Relaxed surfaces of Sc5PS4 (I4/m)

Miller indices refer to the conventional cell with roughly a = 8.2 Å, c = 5.2 Å. A slab's termination, or an adsorbate's site, needn't be the most stable one. Unless it was free, the lattice is the bulk crystal's, which may come from another functional.

A (310) slab (4 P, 16 S and 20 Sc atoms), relaxed in r2SCAN:
40
Lattice="5.2309 0 0 2.6154 13.0885 0 0 0 22.8635" pbc="T T F"
P 5.231 5.235 7.345
S 0 -0.001 7.374
S 2.615 2.599 7.417
S 2.615 7.886 7.426
S 5.231 10.459 7.383
Sc 5.231 2.678 7.696
Sc 2.615 5.241 7.665
Sc 5.231 7.793 7.682
Sc 2.615 10.475 7.717
Sc 5.231 13.082 7.703
Sc 5.231 0.005 10.119
Sc 2.615 2.574 10.116
Sc 5.231 5.236 10.071
Sc 2.615 7.85 10.148
S 5.231 7.86 10.149
Sc 5.231 10.511 10.105
P 2.615 0.001 10.156
S 5.231 2.63 10.181
S 2.615 5.22 10.15
S 2.615 10.464 10.171
Sc 2.615 0.003 12.716
S 2.615 2.633 12.713
S 5.231 5.223 12.683
Sc 2.615 5.28 12.748
Sc 5.231 7.848 12.744
P 2.615 7.852 12.707
S 5.231 10.477 12.693
S 2.615 13.081 12.714
Sc 5.231 2.617 12.792
Sc 2.615 10.431 12.758
Sc 5.231 10.466 15.146
Sc 5.231 0.06 15.181
Sc 2.615 2.612 15.199
Sc 5.231 5.176 15.167
Sc 2.615 7.86 15.161
S 2.615 5.254 15.446
S 5.231 13.055 15.438
P 5.231 2.618 15.519
S 5.231 7.854 15.489
S 2.615 10.482 15.481

A (001) slab (4 P, 16 S and 20 Sc atoms), relaxed in r2SCAN:
40
Lattice="8.2779 0 0 0 8.2779 0 0 0 22.7463" pbc="T T F"
P 0 0 7.296
S 3.33 1.655 7.341
S 6.623 3.33 7.341
S 1.655 4.948 7.341
S 4.948 6.623 7.341
Sc 5.848 0.81 7.628
Sc 0.81 2.43 7.628
Sc 7.468 5.848 7.628
Sc 2.43 7.468 7.628
Sc 4.139 4.139 7.653
Sc 0 0 10.048
S 5.785 0.814 10.098
Sc 3.319 1.696 10.056
S 0.814 2.493 10.098
Sc 6.582 3.319 10.056
P 4.139 4.139 10.118
Sc 1.696 4.959 10.056
S 7.464 5.785 10.098
Sc 4.959 6.582 10.056
S 2.493 7.464 10.098
P 0 0 12.629
S 3.325 1.646 12.648
S 6.632 3.325 12.648
S 1.646 4.953 12.648
S 4.953 6.632 12.648
Sc 5.835 0.82 12.69
Sc 0.82 2.443 12.69
Sc 4.139 4.139 12.698
Sc 7.458 5.835 12.69
Sc 2.443 7.458 12.69
Sc 0 0 15.093
Sc 3.329 1.709 15.118
Sc 6.568 3.329 15.118
Sc 1.709 4.949 15.118
Sc 4.949 6.568 15.118
S 5.794 0.809 15.406
S 0.809 2.484 15.406
S 7.469 5.794 15.406
S 2.484 7.469 15.406
P 4.139 4.139 15.451
